Relaxed crystal structures

Zr2PbC (P63/mmc), relaxed in r2SCAN:
{"group": "P6_3/mmc", "cell": {"a": 3.408, "c": 14.862}, "sites": [["Zr", "4f", "1/3", "2/3", 0.5821], ["Pb", "2c", "1/3", "2/3", 0.25], ["C", "2a", 0, 0, 0]]}

Zr2TlC (P63/mmc), relaxed in r2SCAN:
{"group": "P6_3/mmc", "cell": {"a": 3.378, "c": 15.02}, "sites": [["Zr", "4f", "1/3", "2/3", 0.5817], ["Tl", "2c", "1/3", "2/3", 0.25], ["C", "2a", 0, 0, 0]]}

Zr3InC2 (P63/mmc), relaxed in r2SCAN:
{"group": "P6_3/mmc", "cell": {"a": 3.364, "c": 20.384}, "sites": [["Zr", "2a", 0, 0, 0], ["Zr", "4f", "1/3", "2/3", 0.1261], ["In", "2b", 0, 0, 0.25], ["C", "4f", "1/3", "2/3", 0.5694]]}
